Relaxed structures from a DFT study of ZnEt2 adsorbed on θ-TaN(0001), with a full layer of NH in the places of the next N

They can include metastable forms and reference structures, such as a clean host or a free molecule. Learned potentials proposed many of the starting structures, and made any amorphous part.

A slab (C4H22N48Ta48Zn), relaxed in r2SCAN+rVV10 with the first 36 atoms held:
123
Lattice="10.1499 0 0 -5.0749 8.79 0 0 0 35" pbc="T T F"
Ta 0 0 5
Ta 5.075 0 5
Ta 2.537 1.465 5
Ta 7.612 1.465 5
Ta 0 2.93 5
Ta 5.075 2.93 5
Ta -2.537 4.395 5
Ta 2.537 4.395 5
Ta 0 5.86 5
Ta 5.075 5.86 5
Ta -2.537 7.325 5
Ta 2.537 7.325 5
N 3.383 0 6.44
N 8.458 0 6.44
N 0.846 1.465 6.44
N 5.921 1.465 6.44
N -1.692 2.93 6.44
N 3.383 2.93 6.44
N 0.846 4.395 6.44
N 5.921 4.395 6.44
N -1.692 5.86 6.44
N 3.383 5.86 6.44
N -4.229 7.325 6.44
N 0.846 7.325 6.44
Ta 0 0 7.88
Ta 5.075 0 7.88
Ta 2.537 1.465 7.88
Ta 7.612 1.465 7.88
Ta 0 2.93 7.88
Ta 5.075 2.93 7.88
Ta -2.537 4.395 7.88
Ta 2.537 4.395 7.88
Ta 0 5.86 7.88
Ta 5.075 5.86 7.88
Ta -2.537 7.325 7.88
Ta 2.537 7.325 7.88
N 3.383 0 9.313
N 8.458 -0.001 9.312
N 0.845 1.465 9.313
N 5.92 1.465 9.313
N -1.692 2.93 9.312
N 3.383 2.929 9.313
N 0.845 4.395 9.313
N 5.92 4.394 9.313
N -1.692 5.86 9.313
N 3.383 5.859 9.313
N -4.229 7.324 9.313
N 0.845 7.325 9.313
Ta 2.536 1.464 10.771
Ta 7.612 1.464 10.768
Ta -0.001 2.929 10.77
Ta 5.074 2.928 10.77
Ta 2.536 4.393 10.77
Ta 7.611 4.394 10.77
Ta -0.001 5.859 10.77
Ta 5.074 5.858 10.77
Ta -2.539 7.324 10.77
Ta 2.537 7.323 10.769
Ta -5.075 8.789 10.77
Ta -0.001 8.789 10.77
N 3.383 0 12.176
N 0.845 1.465 12.176
N 5.921 1.464 12.174
N -1.692 2.931 12.173
N 3.382 2.929 12.177
N 0.844 4.396 12.175
N 5.92 4.393 12.175
N -1.693 5.86 12.175
N 3.383 5.859 12.174
N 0.846 7.325 12.174
N 5.92 7.324 12.176
N 3.384 8.789 12.173
Ta 5.075 0 13.637
Ta 2.536 1.464 13.642
Ta 7.615 1.464 13.632
Ta -0.001 2.932 13.638
Ta 5.073 2.925 13.64
Ta 2.535 4.394 13.637
Ta 7.61 4.395 13.636
Ta -0.002 5.861 13.639
Ta 5.074 5.856 13.638
Ta -2.54 7.324 13.638
Ta 2.539 7.322 13.634
Ta 5.075 8.787 13.64
N 8.455 0.002 14.869
N 0.844 1.469 14.87
N 5.928 1.465 14.869
N 3.383 2.935 14.874
N 8.454 2.932 14.866
N 0.846 4.399 14.873
N 5.922 4.395 14.873
N -1.691 5.861 14.873
N 3.383 5.861 14.87
N 0.851 7.328 14.868
N 5.921 7.323 14.874
N -1.691 8.787 14.869
H 3.431 -0.001 15.879
H 8.429 0.014 15.881
H 0.802 1.475 15.88
H 5.966 1.463 15.88
H 8.432 2.93 15.877
H 3.385 2.97 15.885
H 0.85 4.414 15.886
H 5.927 4.398 15.885
H -1.689 5.854 15.885
H 3.385 5.875 15.882
H 0.879 7.338 15.879
H 5.923 7.313 15.886
H 4.358 1.551 17.21
H 10.037 0.04 17.275
H -0.297 2.605 17.418
H -0.5 7.79 17.462
Zn 2.132 0.809 18.075
C 4.056 1.024 18.122
C 0.209 0.604 18.158
H 8.51 1.789 18.212
C -0.554 1.934 18.243
H 0.844 8.656 18.197
C -0.239 8.499 18.253
H 4.308 1.692 18.954
H 5.037 8.766 19.022
H -0.329 2.469 19.169
H -0.443 8.003 19.205

A slab (C4H22N48Ta48Zn), relaxed in r2SCAN+rVV10 with the first 36 atoms held:
123
Lattice="10.1499 0 0 -5.0749 8.79 0 0 0 35" pbc="T T F"
Ta 0 0 5
Ta 5.075 0 5
Ta 2.537 1.465 5
Ta 7.612 1.465 5
Ta 0 2.93 5
Ta 5.075 2.93 5
Ta -2.537 4.395 5
Ta 2.537 4.395 5
Ta 0 5.86 5
Ta 5.075 5.86 5
Ta -2.537 7.325 5
Ta 2.537 7.325 5
N 3.383 0 6.44
N 8.458 0 6.44
N 0.846 1.465 6.44
N 5.921 1.465 6.44
N -1.692 2.93 6.44
N 3.383 2.93 6.44
N 0.846 4.395 6.44
N 5.921 4.395 6.44
N -1.692 5.86 6.44
N 3.383 5.86 6.44
N -4.229 7.325 6.44
N 0.846 7.325 6.44
Ta 0 0 7.88
Ta 5.075 0 7.88
Ta 2.537 1.465 7.88
Ta 7.612 1.465 7.88
Ta 0 2.93 7.88
Ta 5.075 2.93 7.88
Ta -2.537 4.395 7.88
Ta 2.537 4.395 7.88
Ta 0 5.86 7.88
Ta 5.075 5.86 7.88
Ta -2.537 7.325 7.88
Ta 2.537 7.325 7.88
N 3.383 -0.001 9.313
N 8.458 0 9.312
N 0.846 1.465 9.313
N 5.92 1.465 9.313
N -1.692 2.93 9.313
N 3.383 2.929 9.313
N 0.846 4.395 9.313
N 5.921 4.395 9.313
N -1.692 5.859 9.313
N 3.383 5.86 9.313
N -4.229 7.324 9.313
N 0.845 7.325 9.313
Ta 2.537 1.463 10.77
Ta 7.611 1.464 10.77
Ta -0.001 2.929 10.77
Ta 5.074 2.929 10.771
Ta 2.537 4.394 10.77
Ta 7.611 4.394 10.771
Ta -0.001 5.858 10.77
Ta 5.074 5.859 10.77
Ta -2.538 7.323 10.771
Ta 2.536 7.324 10.769
Ta -0.001 8.789 10.77
Ta 5.074 8.789 10.769
N 8.457 0 12.174
N 0.846 1.464 12.174
N 5.92 1.464 12.176
N -1.691 2.93 12.176
N 3.384 2.929 12.175
N 0.847 4.394 12.174
N 5.92 4.395 12.177
N -1.692 5.859 12.176
N 3.383 5.86 12.174
N 0.845 7.324 12.174
N 5.919 7.325 12.175
N -1.693 8.788 12.176
Ta 10.147 0.001 13.633
Ta 2.538 1.463 13.637
Ta 7.61 1.464 13.639
Ta 0.002 2.929 13.638
Ta 5.075 2.928 13.64
Ta 2.539 4.393 13.637
Ta 7.611 4.394 13.641
Ta 0 5.857 13.636
Ta 5.074 5.859 13.639
Ta -2.541 7.321 13.641
Ta 2.535 7.325 13.635
Ta -0.003 8.787 13.638
N 3.383 0 14.873
N 8.46 0.001 14.871
N 0.849 1.463 14.867
N 5.919 1.465 14.873
N -1.687 2.932 14.867
N 3.384 2.931 14.872
N 0.849 4.398 14.872
N 5.919 4.395 14.875
N -1.685 5.861 14.871
N 3.379 5.864 14.869
N 0.847 7.326 14.87
N 5.917 7.33 14.87
H 3.383 0.006 15.886
H 0.858 1.442 15.878
H 5.911 1.464 15.885
H -1.672 2.904 15.877
H 3.378 2.934 15.884
H 0.86 4.411 15.885
H 5.896 4.429 15.886
H -1.656 5.877 15.882
H 3.353 5.892 15.879
H 0.855 7.335 15.882
H 5.895 7.351 15.881
H 3.399 8.783 15.883
H 7.678 1.612 17.335
H -3.024 6.382 17.321
H -0.092 2.596 17.372
H 4.736 5.505 17.364
Zn 7.391 4.002 18.086
H -0.2 1.062 18.228
C -0.553 2.099 18.23
C 8.064 2.187 18.185
C 6.739 5.824 18.18
C 5.212 5.954 18.24
H 4.888 7.001 18.276
H 7.639 1.717 19.08
H -0.149 2.574 19.128
H 4.795 5.461 19.121
H -2.964 6.29 19.066

A slab (C4H22N48Ta48Zn), relaxed in r2SCAN+rVV10 with the first 36 atoms held:
123
Lattice="10.1499 0 0 -5.0749 8.79 0 0 0 35" pbc="T T F"
Ta 0 0 5
Ta 5.075 0 5
Ta 2.537 1.465 5
Ta 7.612 1.465 5
Ta 0 2.93 5
Ta 5.075 2.93 5
Ta -2.537 4.395 5
Ta 2.537 4.395 5
Ta 0 5.86 5
Ta 5.075 5.86 5
Ta -2.537 7.325 5
Ta 2.537 7.325 5
N 3.383 0 6.44
N 8.458 0 6.44
N 0.846 1.465 6.44
N 5.921 1.465 6.44
N -1.692 2.93 6.44
N 3.383 2.93 6.44
N 0.846 4.395 6.44
N 5.921 4.395 6.44
N -1.692 5.86 6.44
N 3.383 5.86 6.44
N -4.229 7.325 6.44
N 0.846 7.325 6.44
Ta 0 0 7.88
Ta 5.075 0 7.88
Ta 2.537 1.465 7.88
Ta 7.612 1.465 7.88
Ta 0 2.93 7.88
Ta 5.075 2.93 7.88
Ta -2.537 4.395 7.88
Ta 2.537 4.395 7.88
Ta 0 5.86 7.88
Ta 5.075 5.86 7.88
Ta -2.537 7.325 7.88
Ta 2.537 7.325 7.88
N 3.383 -0.001 9.313
N 8.458 -0.001 9.313
N 0.845 1.464 9.313
N 5.921 1.464 9.313
N -1.692 2.929 9.313
N 3.383 2.929 9.313
N 0.845 4.394 9.313
N 5.921 4.395 9.312
N -1.692 5.86 9.313
N 3.383 5.86 9.313
N -4.229 7.325 9.313
N 0.845 7.324 9.313
Ta 2.537 1.464 10.77
Ta 7.612 1.463 10.771
Ta -0.001 2.928 10.77
Ta 5.074 2.929 10.769
Ta 2.536 4.394 10.77
Ta 7.612 4.394 10.77
Ta -0.001 5.858 10.77
Ta 5.074 5.859 10.77
Ta -2.538 7.324 10.77
Ta 2.537 7.324 10.77
Ta -0.001 8.789 10.77
Ta 5.074 8.788 10.77
N 3.383 0 12.175
N 0.846 1.464 12.175
N 5.92 1.465 12.175
N 3.382 2.929 12.175
N 8.457 2.928 12.175
N 0.845 4.393 12.175
N 5.92 4.395 12.174
N -1.692 5.859 12.175
N 3.383 5.859 12.175
N -4.229 7.324 12.175
N 0.844 7.324 12.175
N 3.383 8.789 12.176
Ta 5.074 0 13.636
Ta 2.536 1.463 13.639
Ta 7.611 1.462 13.642
Ta -0.002 2.926 13.638
Ta 5.073 2.93 13.634
Ta 2.535 4.393 13.638
Ta 7.612 4.393 13.637
Ta -0.001 5.856 13.637
Ta 5.075 5.86 13.638
Ta -2.537 7.323 13.638
Ta 2.535 7.323 13.638
Ta 5.074 8.787 13.638
N 3.385 0.002 14.873
N 0.847 1.465 14.872
N 5.919 1.47 14.868
N -1.692 2.933 14.873
N 3.385 2.931 14.872
N 0.844 4.395 14.872
N 5.923 4.394 14.869
N -1.691 5.861 14.872
N 3.385 5.862 14.864
N -4.227 7.327 14.873
N 0.842 7.322 14.868
N 3.386 8.788 14.874
H 3.383 0.012 15.885
H 8.484 0.001 15.886
H 0.853 1.475 15.884
H 5.915 1.497 15.879
H 3.401 2.93 15.884
H -1.689 2.957 15.885
H 0.839 4.396 15.884
H 5.929 4.382 15.88
H 3.388 5.846 15.874
H -1.695 5.864 15.884
H -4.211 7.344 15.885
H 0.799 7.359 15.879
H 7.704 1.282 17.293
H 4.945 5.782 17.317
H 2.654 4.638 17.402
H 0.453 8.771 17.4
Zn 2.124 7.005 18.085
C 7.146 1.165 18.226
C 3.008 5.284 18.215
C 4.542 5.326 18.226
C 1.189 8.7 18.21
H 4.976 4.322 18.299
H 6.554 2.078 18.356
H 7.876 1.141 19.039
H 2.647 4.817 19.139
H 4.925 5.903 19.071
H 0.6 8.655 19.135

A slab (C4H22N48Ta48Zn), relaxed in r2SCAN+rVV10 with the first 36 atoms held:
123
Lattice="10.1499 0 0 -5.0749 8.79 0 0 0 35" pbc="T T F"
Ta 0 0 5
Ta 5.075 0 5
Ta 2.537 1.465 5
Ta 7.612 1.465 5
Ta 0 2.93 5
Ta 5.075 2.93 5
Ta -2.537 4.395 5
Ta 2.537 4.395 5
Ta 0 5.86 5
Ta 5.075 5.86 5
Ta -2.537 7.325 5
Ta 2.537 7.325 5
N 3.383 0 6.44
N 8.458 0 6.44
N 0.846 1.465 6.44
N 5.921 1.465 6.44
N -1.692 2.93 6.44
N 3.383 2.93 6.44
N 0.846 4.395 6.44
N 5.921 4.395 6.44
N -1.692 5.86 6.44
N 3.383 5.86 6.44
N -4.229 7.325 6.44
N 0.846 7.325 6.44
Ta 0 0 7.88
Ta 5.075 0 7.88
Ta 2.537 1.465 7.88
Ta 7.612 1.465 7.88
Ta 0 2.93 7.88
Ta 5.075 2.93 7.88
Ta -2.537 4.395 7.88
Ta 2.537 4.395 7.88
Ta 0 5.86 7.88
Ta 5.075 5.86 7.88
Ta -2.537 7.325 7.88
Ta 2.537 7.325 7.88
N 3.383 -0.001 9.312
N 8.458 -0.001 9.313
N 0.845 1.464 9.312
N 5.92 1.464 9.313
N -1.692 2.929 9.313
N 3.383 2.93 9.312
N 0.845 4.395 9.313
N 5.921 4.395 9.313
N -1.692 5.859 9.313
N 3.383 5.86 9.313
N -4.229 7.324 9.313
N 0.846 7.324 9.313
Ta 2.536 1.464 10.768
Ta 7.611 1.463 10.77
Ta -0.001 2.929 10.77
Ta 5.075 2.929 10.769
Ta 2.537 4.394 10.77
Ta 7.612 4.393 10.77
Ta -0.001 5.858 10.771
Ta 5.075 5.859 10.77
Ta -2.538 7.323 10.77
Ta 2.537 7.323 10.771
Ta -0.001 8.788 10.77
Ta 5.074 8.788 10.77
N 3.382 0 12.174
N 0.844 1.464 12.174
N 5.92 1.463 12.175
N 3.384 2.93 12.173
N 8.457 2.928 12.175
N 0.846 4.394 12.176
N 5.921 4.394 12.175
N -1.692 5.859 12.176
N 3.384 5.859 12.176
N -4.228 7.325 12.176
N 0.845 7.323 12.177
N 3.383 8.788 12.176
Ta 2.533 1.466 13.629
Ta 7.609 1.461 13.639
Ta -0.003 2.928 13.638
Ta 5.076 2.929 13.635
Ta 2.538 4.394 13.638
Ta 7.612 4.391 13.637
Ta -0.002 5.856 13.642
Ta 5.077 5.859 13.64
Ta -2.536 7.325 13.64
Ta 2.537 7.322 13.639
Ta -0.002 8.786 13.638
Ta 5.073 8.787 13.639
N 3.381 0.01 14.867
N 8.459 0.001 14.873
N 0.849 1.466 14.87
N 5.918 1.466 14.872
N 3.387 2.926 14.864
N 8.456 2.929 14.873
N 0.85 4.394 14.869
N 5.922 4.396 14.872
N -1.696 5.857 14.874
N 3.387 5.86 14.874
N -4.227 7.328 14.874
N 0.848 7.325 14.87
H 8.471 0.014 15.885
H 3.366 0.069 15.876
H 0.866 1.464 15.883
H 5.916 1.469 15.884
H 3.4 2.897 15.874
H 8.45 2.929 15.885
H 0.868 4.357 15.879
H 5.919 4.394 15.884
H -1.735 5.868 15.885
H 3.398 5.872 15.887
H -4.223 7.339 15.886
H 0.845 7.344 15.881
H -1.072 7.531 17.161
H 0.138 3.093 17.402
H 2.565 3.978 17.386
H 1.296 8.366 17.626
Zn -0.003 5.501 18.115
C -0.585 7.346 18.124
H 2.401 2.436 18.222
C 2.099 3.49 18.247
C 0.573 3.655 18.237
H 5.164 0.628 18.35
C 0.499 8.402 18.375
H -1.373 7.439 18.882
H 0.143 3.218 19.145
H 2.545 3.931 19.142
H 0.975 8.274 19.35

A slab (C4H22N48Ta48Zn), relaxed in rev-vdW-DF2 with the first 36 atoms held:
123
Lattice="10.1844 0 0 -5.0922 8.8199 0 0 0 35.119" pbc="T T F"
Ta 0 0 5.017
Ta 5.092 0 5.017
Ta 2.546 1.47 5.017
Ta 7.638 1.47 5.017
Ta 0 2.94 5.017
Ta 5.092 2.94 5.017
Ta -2.546 4.41 5.017
Ta 2.546 4.41 5.017
Ta 0 5.88 5.017
Ta 5.092 5.88 5.017
Ta -2.546 7.35 5.017
Ta 2.546 7.35 5.017
N 3.394 0 6.462
N 8.487 0 6.462
N 0.849 1.47 6.462
N 5.941 1.47 6.462
N -1.698 2.94 6.462
N 3.395 2.94 6.462
N 0.849 4.41 6.462
N 5.941 4.41 6.462
N -1.698 5.88 6.462
N 3.394 5.88 6.462
N -4.243 7.35 6.462
N 0.849 7.35 6.462
Ta 0 0 7.907
Ta 5.092 0 7.907
Ta 2.546 1.47 7.907
Ta 7.638 1.47 7.907
Ta 0 2.94 7.907
Ta 5.092 2.94 7.907
Ta -2.546 4.41 7.907
Ta 2.546 4.41 7.907
Ta 0 5.88 7.907
Ta 5.092 5.88 7.907
Ta -2.546 7.35 7.907
Ta 2.546 7.35 7.907
N 3.394 0 9.345
N 8.487 0 9.344
N 0.848 1.47 9.345
N 5.941 1.47 9.345
N -1.697 2.94 9.344
N 3.394 2.94 9.345
N 0.848 4.41 9.345
N 5.941 4.41 9.345
N -1.697 5.88 9.345
N 3.395 5.88 9.345
N -4.244 7.35 9.345
N 0.848 7.35 9.345
Ta 5.091 -0.001 10.806
Ta 2.546 1.469 10.807
Ta 7.638 1.469 10.805
Ta 0 2.939 10.806
Ta 5.091 2.939 10.807
Ta 2.545 4.409 10.807
Ta 7.637 4.409 10.806
Ta -0.001 5.879 10.807
Ta 5.092 5.879 10.806
Ta -2.547 7.349 10.807
Ta 2.546 7.349 10.806
Ta -5.092 8.819 10.807
N 3.395 0 12.217
N 8.488 0 12.215
N 0.849 1.47 12.217
N 5.942 1.47 12.215
N -1.698 2.941 12.215
N 3.394 2.94 12.217
N 0.848 4.411 12.216
N 5.94 4.409 12.215
N -1.698 5.88 12.216
N 3.395 5.879 12.215
N -4.244 7.349 12.216
N 0.849 7.35 12.215
Ta 5.093 -0.001 13.682
Ta 2.545 1.47 13.684
Ta 7.64 1.469 13.678
Ta -0.001 2.941 13.682
Ta 5.091 2.937 13.684
Ta 2.544 4.409 13.682
Ta 7.637 4.41 13.681
Ta -0.002 5.881 13.683
Ta 5.091 5.877 13.683
Ta -2.548 7.349 13.683
Ta 2.547 7.348 13.679
Ta -5.092 8.818 13.684
N 8.485 0.001 14.921
N 0.848 1.473 14.921
N 5.946 1.47 14.921
N 3.395 2.944 14.924
N 8.484 2.942 14.918
N 0.849 4.413 14.925
N 5.942 4.41 14.924
N -1.697 5.881 14.924
N 3.395 5.881 14.922
N -4.243 7.348 14.924
N 0.853 7.351 14.92
N -1.697 8.818 14.92
H 3.426 0.002 15.94
H 8.467 0.006 15.942
H 0.826 1.477 15.94
H 5.972 1.472 15.943
H 8.466 2.943 15.939
H 3.4 2.969 15.945
H 0.853 4.426 15.947
H 5.946 4.413 15.946
H -1.697 5.873 15.946
H 3.397 5.891 15.944
H 5.94 7.338 15.946
H 0.877 7.359 15.94
H 10.06 0.052 17.431
H 4.376 1.523 17.411
H -0.308 2.624 17.547
H -0.506 7.778 17.568
C 0.184 0.623 18.324
Zn 2.13 0.791 18.281
C 4.075 0.965 18.315
H 8.517 1.819 18.354
C -0.572 1.961 18.388
C -0.25 8.455 18.399
H 0.844 8.607 18.365
H 4.34 1.61 19.171
H 5.008 8.816 19.192
H -0.347 2.514 19.313
H -0.471 7.914 19.332

A slab (C4H22N48Ta48Zn), relaxed in vdW-DF2 with the first 36 atoms held:
123
Lattice="10.427 0 0 -5.2135 9.03 0 0 0 35.9555" pbc="T T F"
Ta 0 0 5.136
Ta 5.214 0 5.136
Ta 2.606 1.505 5.136
Ta 7.82 1.505 5.136
Ta 0 3.01 5.136
Ta 5.214 3.01 5.136
Ta -2.606 4.515 5.136
Ta 2.606 4.515 5.136
Ta 0 6.02 5.136
Ta 5.213 6.02 5.136
Ta -2.606 7.525 5.136
Ta 2.606 7.525 5.136
N 3.475 0 6.616
N 8.689 0 6.616
N 0.869 1.505 6.616
N 6.083 1.505 6.616
N -1.738 3.01 6.616
N 3.475 3.01 6.616
N 0.869 4.515 6.616
N 6.083 4.515 6.616
N -1.738 6.02 6.616
N 3.475 6.02 6.616
N -4.345 7.525 6.616
N 0.869 7.525 6.616
Ta 0 0 8.095
Ta 5.214 0 8.095
Ta 2.606 1.505 8.095
Ta 7.82 1.505 8.095
Ta 0 3.01 8.095
Ta 5.214 3.01 8.095
Ta -2.606 4.515 8.095
Ta 2.606 4.515 8.095
Ta 0 6.02 8.095
Ta 5.213 6.02 8.095
Ta -2.606 7.525 8.095
Ta 2.606 7.525 8.095
N 3.475 0 9.566
N 8.689 -0.001 9.566
N 0.869 1.505 9.566
N 6.082 1.505 9.566
N -1.738 3.01 9.566
N 3.475 3.01 9.566
N 0.868 4.515 9.566
N 6.082 4.514 9.566
N -1.738 6.02 9.566
N 3.475 6.019 9.566
N -4.345 7.525 9.566
N 0.869 7.525 9.566
Ta 0 -0.001 11.065
Ta 5.213 -0.001 11.065
Ta 2.606 1.504 11.065
Ta 7.82 1.504 11.064
Ta -0.001 3.009 11.065
Ta 5.213 3.009 11.065
Ta 2.606 4.514 11.065
Ta 7.819 4.514 11.065
Ta -0.001 6.019 11.065
Ta 5.213 6.019 11.065
Ta -2.607 7.524 11.065
Ta 2.606 7.524 11.064
N 3.476 0 12.507
N 8.69 -0.001 12.507
N 0.869 1.505 12.507
N 6.083 1.504 12.507
N -1.739 3.01 12.506
N 3.475 3.01 12.507
N 0.868 4.515 12.506
N 6.082 4.514 12.506
N -1.739 6.02 12.507
N 3.475 6.019 12.506
N 0.869 7.525 12.506
N 6.082 7.524 12.507
Ta 5.214 -0.001 14.01
Ta 2.606 1.504 14.011
Ta 7.822 1.503 14.009
Ta -0.001 3.01 14.01
Ta 5.212 3.007 14.011
Ta 2.604 4.514 14.01
Ta 7.819 4.515 14.01
Ta -0.002 6.02 14.011
Ta 5.212 6.017 14.01
Ta -2.608 7.524 14.01
Ta 2.607 7.523 14.009
Ta -5.213 9.028 14.011
N 8.689 0 15.26
N 0.869 1.508 15.258
N 6.086 1.506 15.26
N -1.74 3.012 15.258
N 3.475 3.014 15.26
N 0.869 4.517 15.262
N 6.083 4.515 15.261
N -1.738 6.021 15.262
N 3.476 6.021 15.26
N -4.344 7.523 15.26
N 0.872 7.525 15.259
N -1.737 9.029 15.259
H 8.68 0.002 16.278
H 0.851 1.515 16.273
H 6.1 1.509 16.277
H 3.48 3.036 16.276
H 8.675 3.015 16.275
H 0.87 4.525 16.279
H 6.085 4.516 16.279
H -1.736 6.017 16.279
H 3.478 6.027 16.277
H 0.889 7.528 16.276
H 6.081 7.511 16.277
H -1.714 9.025 16.274
H 4.382 1.822 17.884
H 5.234 8.868 17.873
H -0.488 2.358 18
H -0.298 8.341 17.989
Zn 2.203 0.823 18.747
H 6.146 0.275 18.804
C 0.246 0.426 18.768
C 4.158 1.226 18.776
H 8.692 1.393 18.788
C -0.674 1.672 18.832
C -0.126 9.017 18.833
H 4.347 1.875 19.637
H 5.263 8.803 19.625
H -0.28 8.44 19.748
H -0.525 2.236 19.757
